Relaxed structures: Pm-3m BaMoO3(100) on Cmc21 MoP2(111)

9 cells of BaMoO3(100) on 4 of MoP2(111), with [010] along [1-10]; the film is strained by −2.7% and −4.6% in the plane and +3.2% along its normal. The learned potential PET-MAD placed the film on the substrate, for up to three pairs of terminations. DFT then relaxed up to 6 Å on each side of the interface, with the rest of the substrate held and the rest of the film rigid, and the same atoms of each slab alone.

The strained slab of Pm-3m BaMoO3(100) alone (27 Ba, 27 Mo and 81 O atoms), relaxed in r2SCAN+rVV10:
135
Lattice="-11.6199 0 0 4.0959 -11.6832 0 0 0 24" pbc="T T F"
O -7.236 -10.103 6.824
O -3.362 -10.103 6.824
O 0.511 -10.103 6.824
O -5.336 -8.156 6.807
O -1.463 -8.156 6.807
O 2.41 -8.157 6.807
O -7.309 -6.209 6.824
O -3.436 -6.209 6.824
O 0.436 -6.209 6.824
O -9.284 -4.262 6.807
O -5.41 -4.262 6.807
O -1.537 -4.262 6.807
O -7.384 -2.315 6.824
O -3.511 -2.315 6.824
O 0.363 -2.315 6.824
O -9.358 -0.368 6.807
O -5.485 -0.368 6.807
O -1.611 -0.367 6.807
Mo -7.273 -8.157 6.91
Mo -3.4 -8.157 6.91
Mo 0.474 -8.157 6.91
Mo -7.347 -4.262 6.91
Mo -3.474 -4.262 6.91
Mo 0.399 -4.262 6.91
Mo -11.295 -0.368 6.91
Mo -7.422 -0.368 6.91
Mo -3.548 -0.368 6.91
Ba -5.3 -10.104 8.86
Ba -1.427 -10.104 8.86
Ba 2.446 -10.104 8.86
O -7.273 -8.157 8.896
O -3.4 -8.157 8.896
O 0.473 -8.157 8.896
Ba -9.248 -6.209 8.86
Ba -5.374 -6.209 8.86
Ba -1.501 -6.209 8.86
O -7.348 -4.262 8.896
O -3.474 -4.262 8.896
O 0.399 -4.262 8.896
Ba -9.322 -2.315 8.86
Ba -5.449 -2.315 8.86
Ba -1.575 -2.315 8.86
O -11.295 -0.368 8.896
O -7.422 -0.368 8.896
O -3.549 -0.368 8.896
O -7.237 -10.103 10.962
O -3.363 -10.103 10.962
O 0.51 -10.103 10.962
Mo -7.273 -8.156 10.979
O -5.336 -8.157 10.959
Mo -3.4 -8.156 10.979
O -1.463 -8.156 10.959
Mo 0.473 -8.156 10.979
O 2.41 -8.156 10.959
O -7.311 -6.209 10.962
O -3.437 -6.209 10.962
O 0.436 -6.209 10.962
O -9.284 -4.262 10.959
Mo -7.347 -4.262 10.979
O -5.411 -4.262 10.959
Mo -3.474 -4.262 10.979
O -1.537 -4.262 10.959
Mo 0.399 -4.262 10.979
O -7.385 -2.315 10.962
O -3.512 -2.315 10.962
O 0.362 -2.315 10.962
Mo -11.295 -0.367 10.979
O -9.358 -0.368 10.959
Mo -7.422 -0.367 10.979
O -5.485 -0.368 10.959
Mo -3.548 -0.367 10.979
O -1.612 -0.368 10.959
Ba -5.301 -10.105 13.028
Ba -1.428 -10.105 13.028
Ba 2.445 -10.105 13.028
O -7.273 -8.154 13.013
O -3.399 -8.154 13.013
O 0.474 -8.154 13.013
Ba -9.249 -6.211 13.028
Ba -5.375 -6.211 13.028
Ba -1.502 -6.211 13.028
O -7.347 -4.26 13.013
O -3.474 -4.26 13.013
O 0.4 -4.26 13.013
Ba -9.323 -2.316 13.028
Ba -5.45 -2.316 13.028
Ba -1.576 -2.316 13.028
O -11.294 -0.365 13.013
O -7.421 -0.365 13.013
O -3.548 -0.365 13.013
O -7.232 -10.106 15.133
O -3.359 -10.106 15.133
O 0.514 -10.106 15.133
Mo -7.271 -8.158 15.115
O -5.335 -8.156 15.13
Mo -3.398 -8.158 15.115
O -1.462 -8.156 15.13
Mo 0.475 -8.158 15.115
O 2.412 -8.156 15.13
O -7.307 -6.211 15.133
O -3.433 -6.211 15.133
O 0.44 -6.211 15.133
O -9.283 -4.262 15.13
Mo -7.346 -4.263 15.115
O -5.409 -4.262 15.13
Mo -3.472 -4.263 15.115
O -1.536 -4.262 15.13
Mo 0.401 -4.263 15.115
O -7.381 -2.317 15.133
O -3.507 -2.317 15.133
O 0.366 -2.317 15.133
Mo -11.293 -0.369 15.115
O -9.357 -0.367 15.13
Mo -7.42 -0.369 15.115
O -5.483 -0.367 15.13
Mo -3.547 -0.369 15.115
O -1.61 -0.367 15.13
Ba -5.296 -10.104 17.17
Ba -1.423 -10.104 17.17
Ba 2.451 -10.104 17.17
O -7.272 -8.157 17.197
O -3.399 -8.157 17.197
O 0.475 -8.157 17.197
Ba -9.243 -6.209 17.17
Ba -5.37 -6.209 17.17
Ba -1.497 -6.209 17.17
O -7.346 -4.263 17.197
O -3.473 -4.263 17.197
O 0.4 -4.263 17.197
Ba -9.318 -2.315 17.17
Ba -5.444 -2.315 17.17
Ba -1.571 -2.315 17.17
O -11.294 -0.368 17.197
O -7.42 -0.368 17.197
O -3.547 -0.368 17.197

The interface (27 Ba, 67 Mo, 81 O and 80 P atoms), relaxed in r2SCAN+rVV10:
255
Lattice="-11.6199 0 0 4.0959 -11.6832 0 0 0 38.4" pbc="T T F"
P -4.51 -10.658 6.671
P 1.3 -10.658 6.671
P -9.463 -4.816 6.671
P -3.653 -4.816 6.671
Mo -4.396 -8.42 7.228
Mo 1.414 -8.42 7.228
Mo -9.349 -2.578 7.228
Mo -3.539 -2.578 7.228
P -8.104 -7.2 7.507
P -2.294 -7.2 7.507
P -7.247 -1.359 7.507
P -1.437 -1.359 7.507
P -5.174 -6.119 7.567
P 0.636 -6.119 7.567
P -10.126 -0.278 7.567
P -4.316 -0.278 7.567
Mo -2.427 -10.774 7.911
Mo 3.382 -10.774 7.911
P -6.686 -8.825 7.95
P -0.876 -8.825 7.95
Mo -7.38 -4.933 7.911
Mo -1.57 -4.933 7.911
P -5.829 -2.984 7.95
P -0.019 -2.984 7.95
P -3.772 -9.181 9.29
P 2.038 -9.181 9.29
P -8.725 -3.339 9.29
P -2.915 -3.339 9.29
Mo -3.587 -6.724 9.618
Mo 2.223 -6.724 9.618
Mo -8.54 -0.883 9.618
Mo -2.73 -0.883 9.618
P -2.249 -11.544 10.148
P 3.561 -11.544 10.148
P -7.202 -5.702 10.148
P -1.392 -5.702 10.148
P -5.194 -10.352 10.405
P 0.616 -10.352 10.405
Mo -7.381 -9.152 10.42
Mo -1.571 -9.152 10.42
P -4.337 -4.51 10.405
P 1.473 -4.51 10.405
Mo -6.524 -3.311 10.42
Mo -0.714 -3.311 10.42
P -5.792 -7.264 10.625
P 0.018 -7.264 10.625
P -10.745 -1.422 10.625
P -4.935 -1.422 10.625
P -8.698 -7.595 11.819
P -2.888 -7.595 11.819
P -7.841 -1.753 11.819
P -2.031 -1.753 11.819
Mo -3.576 -10.983 12.19
Mo 2.234 -10.983 12.19
Mo -8.529 -5.142 12.19
Mo -2.719 -5.142 12.19
P -7.207 -9.945 12.757
P -1.397 -9.945 12.757
P -6.35 -4.103 12.757
P -0.54 -4.103 12.757
P -4.301 -8.731 12.977
P 1.509 -8.731 12.977
Mo -6.519 -7.568 13.002
Mo -0.709 -7.568 13.002
P -9.254 -2.889 12.977
P -3.444 -2.889 12.977
Mo -5.662 -1.726 13.002
Mo 0.148 -1.726 13.002
P -5.794 -11.496 13.234
P 0.016 -11.496 13.234
P -4.937 -5.654 13.234
P 0.873 -5.654 13.234
P -7.852 -6.01 14.416
P -2.036 -6.008 14.415
P -6.994 -0.17 14.412
P -1.18 -0.17 14.421
Mo -2.705 -9.419 14.771
Mo 3.105 -9.423 14.773
Mo -7.659 -3.577 14.77
Mo -1.848 -3.578 14.777
P -6.349 -8.365 15.344
P -0.532 -8.369 15.351
P -5.488 -2.531 15.351
P 0.313 -2.526 15.364
P -3.46 -7.175 15.555
P 2.346 -7.182 15.562
Mo -5.694 -6.014 15.589
Mo 0.118 -6.018 15.601
P -8.416 -1.339 15.56
P -2.601 -1.339 15.572
Mo -10.646 -0.178 15.611
Mo -4.835 -0.177 15.591
P -4.943 -9.957 15.772
P 0.888 -9.961 15.763
P -9.883 -4.115 15.756
P -4.066 -4.12 15.76
P -1.985 -10.188 17.118
P -6.944 -4.371 17.145
P -7.792 -10.205 17.175
P -1.129 -4.357 17.172
Mo -7.689 -7.808 17.32
Mo -1.882 -7.796 17.322
Mo -6.843 -1.97 17.327
Mo -1.027 -1.962 17.353
P -3.562 -11.428 17.949
P 2.24 -11.431 18.046
Mo -5.549 -10.239 18.038
Mo 0.233 -10.217 18.002
P -8.511 -5.607 18.024
P -2.716 -5.594 18.029
Mo -4.71 -4.389 17.995
Mo 1.117 -4.383 18.004
P -4.7 -0.863 18.035
P -5.538 -6.709 18.056
P 0.285 -6.707 18.059
P -10.476 -0.889 18.072
P -4.111 -8.328 18.246
P -9.033 -2.491 18.341
P 1.721 -8.324 18.368
P -3.271 -2.466 18.374
Ba -7.62 -4.058 21.01
Ba -7.562 -7.946 21.073
Ba 0.035 -0.192 21.128
Ba 0.186 -7.951 21.24
Ba 0.126 -4.073 21.238
Ba -7.686 -0.203 21.173
Ba -3.769 -0.239 21.193
Ba -3.649 -7.949 21.307
Ba -3.705 -4.089 21.342
O -5.612 -9.929 21.53
O -1.673 -9.941 21.54
O 2.218 -9.935 21.571
O -9.485 -6.008 21.566
O -5.676 -6.009 21.563
O -1.743 -6.007 21.58
O -9.608 -2.125 21.583
O -5.732 -2.142 21.56
O -1.79 -2.137 21.594
O -7.499 -9.918 23.526
Mo -5.572 -9.922 23.464
O -3.629 -9.922 23.475
Mo -1.685 -9.93 23.472
O 0.253 -9.922 23.502
Mo 2.192 -9.917 23.48
O -5.601 -7.973 23.492
O -1.722 -7.978 23.508
O 2.149 -7.969 23.499
Mo -9.499 -6.019 23.484
O -7.575 -6.025 23.533
Mo -5.652 -6.025 23.486
O -3.703 -6.024 23.513
Mo -1.756 -6.026 23.515
O 0.182 -6.022 23.52
O -9.547 -4.074 23.513
O -5.673 -4.078 23.518
O -1.795 -4.076 23.537
Mo -9.581 -2.128 23.493
O -7.65 -2.129 23.518
Mo -5.719 -2.135 23.484
O -3.773 -2.131 23.506
Mo -1.826 -2.123 23.518
O 0.106 -2.129 23.548
O -9.621 -0.181 23.505
O -5.748 -0.189 23.502
O -1.871 -0.181 23.524
Ba -7.534 -7.974 25.544
Ba -3.666 -7.979 25.546
Ba 0.216 -7.977 25.547
Ba -7.609 -4.076 25.547
Ba -7.684 -0.177 25.544
Ba -3.814 -0.179 25.547
O -5.555 -9.917 25.576
O -1.691 -9.92 25.579
O 2.182 -9.915 25.584
O -5.634 -6.029 25.585
O -1.763 -6.029 25.593
O 2.111 -6.026 25.585
Ba -3.742 -4.077 25.556
Ba 0.145 -4.078 25.558
O -9.578 -2.128 25.589
O -5.709 -2.129 25.584
O -1.841 -2.127 25.595
Ba -11.551 -0.175 25.551
O -7.497 -9.918 27.62
Mo -5.561 -9.919 27.596
O -3.624 -9.918 27.62
Mo -1.688 -9.919 27.596
O 0.249 -9.918 27.62
Mo 2.185 -9.919 27.596
O -5.596 -7.972 27.62
O -1.723 -7.972 27.62
O 2.151 -7.972 27.62
O -7.572 -6.024 27.62
Mo -5.636 -6.024 27.596
O -3.698 -6.024 27.62
Mo -1.762 -6.024 27.596
O 0.175 -6.024 27.62
Mo 2.111 -6.024 27.596
O -9.543 -4.078 27.62
O -5.67 -4.078 27.62
O -1.797 -4.078 27.62
Mo -9.583 -2.13 27.596
O -7.646 -2.129 27.62
Mo -5.71 -2.13 27.596
O -3.773 -2.129 27.62
Mo -1.836 -2.13 27.596
O 0.101 -2.129 27.62
O -9.618 -0.183 27.62
O -5.744 -0.183 27.62
O -1.871 -0.183 27.62
O -5.56 -9.922 29.705
O -1.687 -9.922 29.705
O 2.186 -9.922 29.705
Ba -7.537 -7.973 29.727
Ba -3.664 -7.973 29.727
Ba 0.21 -7.973 29.727
O -5.634 -6.027 29.705
O -1.761 -6.027 29.705
O 2.112 -6.027 29.705
Ba -7.611 -4.079 29.727
Ba -3.738 -4.079 29.727
Ba 0.135 -4.079 29.727
O -9.582 -2.133 29.705
O -5.709 -2.133 29.705
O -1.835 -2.133 29.705
Ba -7.685 -0.184 29.727
Ba -3.812 -0.184 29.727
Ba 0.061 -0.184 29.727
Mo -5.561 -9.917 31.681
Mo -1.688 -9.917 31.681
Mo 2.185 -9.917 31.681
Mo -5.636 -6.023 31.681
Mo -1.762 -6.023 31.681
Mo 2.111 -6.023 31.681
Mo -9.583 -2.128 31.681
Mo -5.71 -2.128 31.681
Mo -1.837 -2.128 31.681
O -7.499 -9.919 31.77
O -3.625 -9.919 31.77
O 0.248 -9.919 31.77
O -5.596 -7.973 31.765
O -1.723 -7.973 31.765
O 2.15 -7.973 31.765
O -7.573 -6.024 31.77
O -3.699 -6.024 31.77
O 0.174 -6.024 31.77
O -9.544 -4.079 31.765
O -5.67 -4.079 31.765
O -1.797 -4.079 31.765
O -7.647 -2.13 31.77
O -3.774 -2.13 31.77
O 0.1 -2.13 31.77
O -9.618 -0.184 31.765
O -5.745 -0.184 31.765
O -1.871 -0.184 31.765

The strained slab of Pm-3m BaMoO3(100) alone (27 Ba, 27 Mo and 81 O atoms), relaxed in r2SCAN+rVV10:
135
Lattice="-11.6199 0 0 4.0959 -11.6832 0 0 0 24" pbc="T T F"
Ba -7.529 -7.957 6.846
Ba -3.655 -7.956 6.846
Ba 0.218 -7.957 6.846
Ba -7.603 -4.062 6.846
Ba -3.729 -4.062 6.846
Ba 0.144 -4.062 6.846
Ba -11.55 -0.168 6.846
Ba -7.677 -0.167 6.846
Ba -3.804 -0.168 6.846
O -5.555 -9.904 6.865
O -1.682 -9.904 6.865
O 2.192 -9.904 6.865
O -9.503 -6.009 6.865
O -5.629 -6.009 6.865
O -1.756 -6.009 6.865
O -9.577 -2.115 6.865
O -5.703 -2.115 6.865
O -1.83 -2.115 6.865
O -7.492 -9.904 8.894
Mo -5.555 -9.903 8.901
O -3.618 -9.903 8.894
Mo -1.682 -9.903 8.901
O 0.255 -9.904 8.894
Mo 2.192 -9.903 8.901
O -5.592 -7.956 8.893
O -1.719 -7.956 8.893
O 2.154 -7.956 8.893
Mo -9.503 -6.009 8.901
O -7.566 -6.009 8.894
Mo -5.629 -6.009 8.901
O -3.693 -6.009 8.894
Mo -1.756 -6.009 8.901
O 0.181 -6.009 8.894
O -9.54 -4.062 8.893
O -5.666 -4.062 8.893
O -1.793 -4.062 8.893
Mo -9.577 -2.115 8.901
O -7.64 -2.115 8.894
Mo -5.704 -2.115 8.901
O -3.767 -2.115 8.894
Mo -1.83 -2.115 8.901
O 0.107 -2.115 8.894
O -9.614 -0.167 8.893
O -5.741 -0.167 8.893
O -1.867 -0.167 8.893
O -5.555 -9.903 10.999
O -1.682 -9.903 10.999
O 2.191 -9.903 10.999
Ba -7.529 -7.956 10.983
Ba -3.656 -7.956 10.983
Ba 0.218 -7.956 10.983
O -9.503 -6.009 10.999
O -5.63 -6.009 10.999
O -1.756 -6.009 10.999
Ba -7.603 -4.062 10.983
Ba -3.73 -4.062 10.983
Ba 0.143 -4.062 10.983
O -9.577 -2.114 10.999
O -5.704 -2.114 10.999
O -1.83 -2.114 10.999
Ba -11.551 -0.167 10.983
Ba -7.677 -0.167 10.983
Ba -3.804 -0.167 10.983
O -7.492 -9.903 13.049
Mo -5.556 -9.903 13.025
O -3.618 -9.903 13.049
Mo -1.682 -9.903 13.025
O 0.255 -9.903 13.049
Mo 2.191 -9.903 13.025
O -5.59 -7.957 13.049
O -1.717 -7.957 13.049
O 2.156 -7.957 13.049
Mo -9.503 -6.009 13.025
O -7.566 -6.008 13.049
Mo -5.63 -6.009 13.025
O -3.693 -6.008 13.049
Mo -1.757 -6.009 13.025
O 0.181 -6.008 13.049
O -9.538 -4.062 13.049
O -5.665 -4.062 13.049
O -1.791 -4.062 13.049
Mo -9.577 -2.114 13.025
O -7.64 -2.114 13.049
Mo -5.704 -2.114 13.025
O -3.767 -2.114 13.049
Mo -1.831 -2.114 13.025
O 0.107 -2.114 13.049
O -9.612 -0.168 13.049
O -5.739 -0.168 13.049
O -1.865 -0.168 13.049
O -5.555 -9.906 15.134
O -1.681 -9.906 15.134
O 2.192 -9.906 15.134
O -9.502 -6.012 15.134
O -5.629 -6.012 15.134
O -1.755 -6.012 15.134
O -9.576 -2.117 15.134
O -5.703 -2.117 15.134
O -1.83 -2.117 15.134
Ba -7.531 -7.957 15.155
Ba -3.658 -7.957 15.155
Ba 0.215 -7.957 15.155
Ba -7.606 -4.063 15.155
Ba -3.732 -4.063 15.155
Ba 0.141 -4.063 15.155
Ba -11.553 -0.169 15.155
Ba -7.68 -0.169 15.155
Ba -3.806 -0.169 15.155
Mo -5.556 -9.901 17.11
Mo -1.682 -9.901 17.11
Mo 2.191 -9.901 17.11
Mo -9.503 -6.007 17.11
Mo -5.63 -6.007 17.11
Mo -1.757 -6.007 17.11
Mo -9.577 -2.112 17.11
Mo -5.704 -2.112 17.11
Mo -1.831 -2.112 17.11
O -7.493 -9.903 17.198
O -3.62 -9.903 17.198
O 0.254 -9.903 17.198
O -5.59 -7.957 17.193
O -1.717 -7.957 17.193
O 2.156 -7.957 17.193
O -7.567 -6.009 17.198
O -3.694 -6.009 17.198
O 0.179 -6.009 17.198
O -9.538 -4.063 17.193
O -5.665 -4.063 17.193
O -1.791 -4.063 17.193
O -7.641 -2.114 17.198
O -3.768 -2.114 17.198
O 0.105 -2.114 17.198
O -9.612 -0.168 17.193
O -5.739 -0.168 17.193
O -1.866 -0.168 17.193
